Relaxed structures: amorphous Al59Si30La11 oxide

A learned potential made each cell by melting and quenching, and DFT then relaxed it at 0 K.

A cell of the glass, with its volume free (Al22La4O61Si11), relaxed in r2SCAN+rVV10:
98
Lattice="10.5321 0 0 0 10.5321 0 0 0 10.5321" pbc="T T T"
Al 3.461 3.645 0.02
O 1.386 8.956 0.22
Al 1.582 0.715 0.322
O 7.371 7.963 0.425
Si 9.023 0.863 0.476
O 8.677 2.43 0.504
O 0.731 6.434 0.502
Si 0.169 7.925 0.489
Al 0.401 4.708 0.724
O 6.912 4.206 0.974
O 10.496 0.678 1.056
O 3.64 4.799 1.298
O 8.06 10.401 1.352
O 9.35 4.819 1.51
O 3.764 8.549 1.454
Si 8.275 3.591 1.552
Si 8.115 8.799 1.575
O 9.682 8.265 1.715
O 2.418 0.457 2
La 5.622 6.339 1.955
O 1.185 4.211 2.241
Si 3.609 9.914 2.335
O 5.046 0.102 2.475
Al 2.832 4.82 2.876
O 7.282 8.331 2.858
O 8.272 2.959 3.013
O 2.051 6.33 3.456
La 10.239 5.547 3.714
Al 5.66 1.049 3.774
O 4.597 5.396 3.755
O 3.122 9.248 3.787
O 5.77 2.759 3.872
O 3.059 3.418 4.017
La 1.563 1.743 4.171
O 7.932 5.37 4.193
Al 2.039 7.866 4.192
Al 7.333 3.662 4.32
O 7.207 0.263 4.409
Al 7.073 8.979 4.424
O 0.373 8.084 4.559
Al 4.626 3.928 4.739
O 9.764 0.262 5.008
O 5.633 8.238 5.011
O 4.711 0.388 5.069
O 0.095 3.526 5.083
Al 4.209 9.207 5.342
Si 8.32 0.829 5.478
O 8.302 2.471 5.498
O 8.32 8.403 5.466
Al 9.92 9.078 5.549
O 6.299 4.192 5.703
O 2.817 8.088 5.779
O 2.666 1.087 5.983
La 6.961 6.423 6.21
Si 9.635 3.186 6.293
O 4.111 3.798 6.561
Si 4.171 0.919 6.683
O 2.261 5.705 6.758
O 5.745 1.683 6.923
O 8.097 0.424 7.047
O 8.957 4.436 7.012
Si 2.874 7.164 7.094
O 4.464 9.764 7.115
Al 5.854 3.473 7.28
O 4.454 6.923 7.314
O 10.38 9.457 7.253
O 10.06 2.11 7.43
Si 2.862 4.351 7.451
O 1.678 3.348 7.573
O 10.107 6.645 7.558
Al 9.873 0.447 8.094
O 6.004 5.08 8.087
O 3.704 1.518 8.19
Al 0.299 8.046 8.189
O 6.925 8.088 8.209
O 2.051 7.867 8.32
Al 7.07 1.197 8.368
Al 9.662 5.208 8.417
Al 5.437 9.015 8.43
O 6.946 2.945 8.726
Al 0.913 2.617 8.923
Al 4.774 6.18 8.908
O 3.467 4.769 8.98
O 5.771 0.162 9.215
O 0.743 0.844 9.157
O 8.603 0.536 9.407
O 8.25 5.712 9.364
Al 8.011 7.469 9.441
O 0.059 4.158 9.542
O 4.439 8.004 9.493
Si 4.371 1.065 9.576
O 9.745 8.155 9.649
Al 6.829 4.571 9.714
O 3.281 10.523 10.17
O 5.666 5.839 10.321
O 1.988 2.606 10.43
Al 3.108 8.733 10.352
O 4.669 2.366 10.456

A cell of the glass, with its volume free (Al22La4O61Si11), relaxed in r2SCAN+rVV10:
98
Lattice="10.7187 0 0 0 10.7187 0 0 0 10.7187" pbc="T T T"
Al 7.765 4.722 0.334
Al 6.59 1.637 0.384
O 2.444 8.136 0.37
Al 4.362 0.015 0.534
O 1.297 4.398 0.542
Al 9.639 9.3 0.457
La 6.823 7.744 0.749
O 10.248 0.194 0.827
O 4.859 9.032 0.754
O 6.65 3.381 0.927
O 3.767 3.655 1.131
O 9.931 2.674 1.256
Si 3.641 8.095 1.391
O 5.722 0.612 1.593
O 4.477 6.724 1.729
O 3.175 0.565 1.845
O 7.857 5.707 1.781
O 8.979 8.499 1.846
O 8.03 1.009 1.879
Si 9.622 1.215 1.925
Al 0.45 3.776 1.871
Al 5.322 3.875 2.013
Al 3.145 2.277 2.129
O 1.551 2.619 2.718
Al 6.809 0.254 2.853
O 3.283 8.684 2.873
O 10.488 4.824 3.027
O 4.612 2.629 3.135
O 5.721 5.046 3.258
O 6.667 9.317 3.262
O 10.079 1.115 3.449
Al 3.092 10.317 3.361
Al 7.429 5.585 3.472
Al 4.349 6.304 3.473
Al 9.327 8.19 3.513
O 0.266 7.675 3.829
O 2.787 5.796 3.917
Al 0.925 1.677 4.135
O 7.832 7.267 4.096
O 1.511 10.612 4.055
O 6.662 1.32 4.261
O 4.201 0.423 4.443
Si 5.102 1.735 4.445
Si 9.965 4.492 4.507
O 5.279 7.342 4.503
Si 6.541 8.291 4.504
O 8.374 4.672 4.58
Al 1.392 6.506 4.601
O 9.513 9.46 4.726
Al 0.636 9.253 4.86
O 10.283 2.957 5.038
O 1.955 2.375 5.39
O 0.3 5.321 5.485
O 1.846 8 5.621
O 4.853 2.739 5.729
La 8.703 0.835 5.835
O 6.669 9.089 5.914
Al 0.58 3.328 6.517
O 0.606 10.037 6.473
Al 3.155 2.57 6.68
O 4.164 8.845 6.824
Si 2.824 7.951 6.98
O 7.026 1.891 7.061
O 3.077 6.389 7.14
O 0.174 1.674 7.226
Si 5.848 2.945 7.207
Si 5.728 8.807 7.282
O 2.063 3.841 7.364
Si 1.163 0.41 7.509
O 2.707 0.974 7.518
O 6.312 4.443 7.495
O 9.994 3.808 7.72
O 8.855 10.398 7.794
O 6.149 7.379 7.854
O 4.459 2.585 8.024
O 8.671 6.2 8.085
La 10.115 8.376 8.054
Al 2.195 5.388 8.223
O 1.933 8.49 8.225
Al 6.874 5.89 8.29
O 6.05 9.976 8.337
Si 9.785 5.127 8.621
O 0.497 5.915 8.604
Al 7.579 10.49 8.979
O 0.765 10.704 9.017
Al 3.601 1.357 9.147
La 10.12 1.991 9.555
O 3.21 5.062 9.591
O 7.817 1.28 9.891
Al 1.83 9.26 9.857
O 3.162 10.491 9.939
O 2.419 2.454 9.988
O 9.195 4.446 10.027
O 6.807 5.808 10.061
O 8.163 9.224 10.135
O 5.044 1.356 10.213
O 0.107 8.581 10.159
Si 2.679 3.954 10.579

A cell of the glass, with its volume free (Al22La4O63Si12), relaxed in r2SCAN+rVV10:
101
Lattice="10.7649 0 0 0 10.7649 0 0 0 10.7649" pbc="T T T"
Al 4.368 1.229 0.026
O 4.827 5.214 0.073
O 10.627 5.264 0.113
O 7.753 7.385 0.126
Si 5.36 9.061 0.644
O 9.488 9.695 0.637
Al 7.928 1.477 0.68
La 7.105 5.091 0.684
O 0.799 3.074 1.03
O 4.711 10.519 1.043
O 4.052 2.509 1.143
O 4.477 7.826 1.053
Al 8.207 8.55 1.339
O 1.102 0.071 1.415
O 9.551 1.433 1.353
Al 4.296 6.156 1.639
Si 10.305 0.02 1.676
La 0.591 6.811 1.739
O 6.646 9.297 1.739
O 2.717 5.394 1.81
O 6.797 1.295 1.956
Al 1.839 3.991 2.222
Al 10.119 3.191 2.319
O 8.369 3.597 2.42
O 5.845 5.727 2.436
Al 5.808 0.015 2.616
O 9.106 7.899 2.614
Si 4.157 2.507 2.751
O 0.362 4.6 2.96
O 4.288 0.941 3.238
O 10.084 10.407 3.246
O 2.737 3.017 3.37
O 5.388 3.298 3.371
O 1.622 7.803 3.402
O 0.011 2.175 3.591
Al 7.098 3.274 3.63
O 4.04 6.751 3.796
Al 5.705 6.089 4.201
O 3.675 9.324 4.172
Si 10.73 0.722 4.292
O 6.759 7.513 4.259
Al 8.581 7.693 4.259
Si 2.961 7.878 4.257
O 6.255 10.406 4.345
Al 3.255 0.188 4.507
O 9.467 6.232 4.549
O 7.174 4.814 4.571
O 1.534 0.52 4.711
O 7.223 2.15 5.056
Al 6.417 8.899 5.281
Si 8.595 5.186 5.369
Al 5.992 0.954 5.543
O 9.738 0.967 5.534
La 1.347 3.226 5.509
O 8.19 8.915 5.586
O 9.399 3.787 5.718
O 4.237 0.825 5.85
O 2.525 7.773 5.901
O 5.091 5.981 6.03
Al 8.673 2.22 6.102
O 3.43 3.766 6.149
O 10.64 8.437 6.162
O 5.361 8.67 6.643
O 8.119 5.974 6.673
Si 1.321 8.374 6.816
Si 4.523 4.646 6.87
Al 9.222 9.048 6.953
O 6.587 0.482 7.14
O 1.01 1.788 7.298
O 1.664 9.963 7.354
O 5.906 4.017 7.468
Al 4.726 7.211 7.479
O 9.793 10.567 7.693
Al 7.02 5.353 7.816
Si 0.58 0.382 7.854
O 8.271 2.411 7.907
La 4.28 10.472 7.957
O 3.878 5.564 8.102
O 1.184 7.516 8.185
O 6.243 6.804 8.455
Al 7.009 1.263 8.645
O 3.632 8.198 8.563
O 8.585 8.74 8.638
O 8.162 4.882 9.054
Si 8.764 3.401 9.173
O 10.333 3.18 9.363
Si 2.274 7.759 9.388
Al 7.145 7.992 9.355
O 0.336 0.205 9.523
O 5.495 1.398 9.471
Al 9.396 10.182 9.511
O 2.111 3.928 9.707
Al 3.4 5.111 9.803
O 8.039 0.478 9.897
O 3.039 0.556 9.874
O 5.922 9.157 9.882
O 2.438 6.473 10.277
Si 0.643 3.945 10.371
O 1.709 8.838 10.431
O 7.852 2.919 10.45
Al 1.696 10.545 10.601

A cell of the glass, with its volume free (Al22La4O61Si11), relaxed in r2SCAN+rVV10:
98
Lattice="10.534 0 0 0 10.534 0 0 0 10.534" pbc="T T T"
Al 8.668 4.856 0.181
O 0.519 7.206 0.232
O 4.823 8.456 0.19
O 6.781 10.493 0.328
Al 7.311 1.672 0.411
O 7.381 3.647 0.554
Al 8.256 9.579 0.815
O 2.863 6.436 0.962
O 8.802 0.947 1.122
Si 10.358 1.445 1.067
O 2.68 1.63 1.344
O 7.027 8.102 1.268
Al 2.494 10.343 1.373
O 4.957 4.459 1.545
Si 1.506 7.188 1.482
O 0.023 2.905 1.702
O 0.675 0.243 1.81
O 6.148 1.97 1.787
Si 6.275 3.633 1.807
O 9.283 5.141 1.805
Al 5.251 8.689 1.951
O 2.294 4.058 2.141
O 1.729 8.671 2.139
Al 3.674 5.401 2.204
O 4.117 10.168 2.184
O 9.147 9.023 2.27
Al 0.346 4.47 2.487
Si 2.693 2.519 2.715
O 1.094 6.227 2.722
O 4.704 7.189 2.791
Al 0.217 9.405 2.885
Al 5.357 0.766 3.03
O 6.311 9.604 3.104
O 6.989 4.152 3.154
Al 7.759 8.552 3.32
O 4.164 2.32 3.368
Al 8.435 5.175 3.415
O 1.587 2.2 3.821
O 7.862 6.821 3.864
O 3.649 5.354 3.993
O 10.131 4.998 4.109
O 10.516 10.453 4.341
Si 4.374 6.786 4.368
O 0.111 8.058 4.389
Al 0.689 6.375 4.51
O 6.124 1.26 4.564
Al 0.237 1.637 4.719
O 9.376 2.663 4.689
O 8.319 9.201 4.887
O 3.592 7.995 5.069
La 5.226 3.499 5.159
O 5.598 6.21 5.26
Si 9.871 9.219 5.318
O 7.896 4.741 5.441
Al 7.283 6.414 5.516
O 3.384 0.424 5.782
O 1.677 5.981 5.815
Si 9.035 3.643 5.92
Al 6.358 0.485 6.084
Al 3.781 9.33 6.147
O 3.087 3.297 6.323
O 0.684 1.635 6.392
O 5.588 9.367 6.409
Al 2.44 1.662 6.555
Al 2.561 4.913 6.81
O 7.574 7.453 6.843
O 10.292 9.36 6.824
O 10.087 4.441 6.85
O 5.889 1.906 7.026
O 8.384 2.573 7.001
O 7.632 10.298 7.194
Si 6.921 8.826 7.3
O 4 5.639 7.554
O 3.13 9.115 7.817
Si 7.021 2.648 7.926
O 6.554 4.181 8.002
La 9.803 0.602 8.15
Si 10.504 5.163 8.24
O 2.302 1.184 8.297
O 10.223 6.736 8.263
O 1.601 4.909 8.361
Al 5.074 4.767 8.704
O 6.479 8.563 8.863
Si 3.084 10.423 8.854
O 4.607 0.348 9.084
O 7.528 1.854 9.218
La 3.21 7.145 9.22
O 4.103 3.56 9.432
O 9.894 4.383 9.549
O 5.356 6.132 9.742
Al 9.642 7.496 9.713
O 9.152 9.161 9.882
Al 5.609 9.773 9.861
La 2.127 3.111 10.015
O 0.272 1.498 10.061
O 8.18 6.458 10.105
O 2.427 9.812 10.208
Al 6.553 7.261 10.267

A cell of the glass, with its volume free (Al22La4O61Si11), relaxed in r2SCAN+rVV10:
98
Lattice="10.5576 0 0 0 10.5576 0 0 0 10.5576" pbc="T T T"
Al 2.19 3.86 0.008
O 2.16 1.993 0.054
O 4.752 0.378 0.194
O 2.588 5.645 0.248
Al 5.02 9.045 0.188
O 0.464 3.691 0.297
Si 1.299 9.462 0.423
O 6.617 4.972 0.498
Al 0.437 1.913 0.779
Al 10.184 7.613 1.018
La 9.118 4.529 1.129
O 0.777 0.162 1.315
O 6.498 9.643 1.307
O 5.668 2.586 1.413
O 9.344 2.158 1.531
O 1.327 8.254 1.529
O 8.993 8.725 1.631
Al 5.679 0.733 1.702
O 3.237 3.83 1.654
Si 3.281 5.492 1.665
O 4.083 8.646 1.671
O 6.946 7.171 1.827
Si 6.337 5.711 1.927
Si 7.498 8.657 2.166
O 4.758 5.748 2.284
O 10.278 6.327 2.316
O 1.305 2.03 2.736
Al 4.336 2.867 2.73
Al 2.824 8.252 2.702
O 2.373 6.313 2.838
Al 8.608 1.484 2.926
O 4.421 1.11 2.978
O 7.229 4.875 3.002
Al 0.841 0.348 3.083
O 6.916 0.926 3.078
Si 0.806 5.964 3.442
O 2.173 9.821 3.593
O 9.774 0.384 3.675
O 0.68 4.362 3.664
O 7.453 8.903 3.782
Si 1.485 2.986 4.034
O 8.539 2.697 4.191
O 5.453 3.218 4.238
O 3.08 3.397 4.151
Al 5.572 1.104 4.393
Al 7.184 3.765 4.386
O 3.608 8.094 4.53
O 0.694 6.767 4.809
Si 3.07 9.614 5.012
Si 8.051 8.426 5.219
O 4.302 0.056 5.344
O 1.024 2.097 5.302
Al 4.176 4.215 5.361
O 7.875 6.875 5.429
O 9.574 8.953 5.477
O 5.307 5.679 5.616
La 8.835 0.828 5.842
O 6.593 1.36 5.807
Al 3.968 6.865 5.803
O 2.803 5.525 5.88
O 7.59 4.29 6.033
O 1.964 9.449 6.137
Al 1.105 5.942 6.324
O 7.211 9.292 6.374
Al 6.982 5.904 6.547
Al 0.392 8.871 6.596
O 0.274 4.476 6.712
O 4.17 3.226 6.811
Al 9.127 4.283 6.98
O 0.418 7.245 7.432
O 3.94 7.623 7.364
O 10.508 10.34 7.531
La 1.359 2.079 7.59
La 5.392 0.735 7.664
O 9.233 2.647 7.688
O 6.38 7.036 7.828
O 8.561 5.669 7.861
Al 7.077 8.651 8.029
O 3.229 1.027 8.28
Si 4.135 3.851 8.305
O 4.718 5.323 8.436
Si 4.847 6.942 8.525
O 8.077 0.505 8.592
Al 9.591 6.886 8.616
O 8.718 8.451 8.57
O 2.601 3.825 8.816
O 5.881 9.45 8.977
Al 9.591 9.997 9.005
Si 8.748 1.908 9.075
O 5.14 2.927 9.206
O 10.122 1.259 9.728
O 7.829 2.894 9.931
Al 3.229 0.772 10.013
O 4.805 7.425 10.026
O 0.018 8.993 10.114
O 2.556 9.725 10.088
O 9.786 6.447 10.302
Al 6.219 3.351 10.513

A cell of the glass, with its volume free (Al22La4O61Si11), relaxed in r2SCAN+rVV10:
98
Lattice="10.6092 0 0 0 10.6092 0 0 0 10.6092" pbc="T T T"
Al 6.163 9.65 0.166
O 5.713 4.86 0.342
O 0.502 5.762 0.298
O 0.443 2.282 0.448
O 2.431 7.461 0.384
O 2.925 0.409 0.656
Al 0.029 4.058 0.695
Al 3.162 9.089 0.697
Si 4.205 4.415 0.768
Si 10.229 0.926 0.902
O 4.125 2.838 0.875
O 4.854 8.732 0.908
O 6.024 0.579 1.035
O 8.669 1.147 0.961
O 7.367 8.776 1.068
Si 8.753 7.978 1.197
Al 4.442 1.25 1.335
Al 2.006 5.947 1.365
O 9.188 4.147 1.643
O 3.783 5.456 1.946
O 8.235 6.561 1.857
Al 7.377 1.099 2.083
O 1.23 4.182 2.123
O 9.793 8.683 2.138
La 5.757 6.964 2.22
Al 2.145 0.437 2.433
O 0.26 0.459 2.356
O 2.511 9.311 2.378
Si 8.849 5.269 2.717
O 6.538 2.425 2.814
O 3.934 0.907 2.926
O 1.724 6.75 2.988
O 8.141 0.25 3.472
Al 0.975 3.12 3.533
O 7.51 4.796 3.504
Al 9.957 9.789 3.466
Al 2.096 8.304 3.724
O 1.863 1.631 3.82
O 9.888 5.799 3.818
Si 6.847 3.418 4.005
O 9.966 2.949 4.167
Al 0.953 5.773 4.216
O 6.2 9.192 4.168
O 5.637 6.641 4.425
O 0.768 9.22 4.412
Al 3.485 1.399 4.531
O 1.65 4.239 4.736
Si 7.522 9.938 4.724
O 5.514 3.958 4.753
O 3.481 8.09 4.832
O 8.886 9.059 4.818
O 7.603 2.643 5.24
Al 4.822 9.169 5.254
O 4.341 0.22 5.44
Si 5.495 5.447 5.441
Si 9.235 2.581 5.534
O 1.361 6.66 5.696
O 3.67 2.605 5.756
O 9.623 1.081 5.999
O 3.908 5.475 6.018
Al 2.738 4.012 6.067
O 7.093 10.549 6.221
Al 2.962 7.093 6.357
La 10.397 8.213 6.4
O 6.72 5.415 6.529
O 9.428 3.601 6.813
O 7.424 7.883 6.91
La 5.471 1.852 7.045
O 2.51 8.683 7.116
O 5.019 8.956 7.085
Si 7.575 6.425 7.545
Al 9.676 0.507 7.617
O 2.203 3.722 7.723
Al 6.997 9.387 7.658
O 9.204 6.304 7.8
Si 3.675 9.569 7.862
O 3.665 0.584 8.025
O 0.564 10.273 7.997
O 3.039 6.418 8.143
O 8.815 9.672 8.204
Si 9.098 3.359 8.414
O 4.881 3.925 8.433
Al 3.314 4.731 8.624
O 9.739 1.88 8.679
O 7.489 3.351 8.686
O 0.576 7.674 8.822
O 6.887 6.152 8.976
La 1.728 1.421 9.139
O 6.268 10.018 9.1
Al 2.299 7.579 9.225
Al 6.308 4.544 9.304
Al 10.191 9.155 9.335
O 3.261 9.094 9.397
O 9.855 4.37 9.46
Al 10.089 6.253 9.454
O 2.977 4.781 10.334
O 9.3 7.764 10.279
O 0.109 10.374 10.482
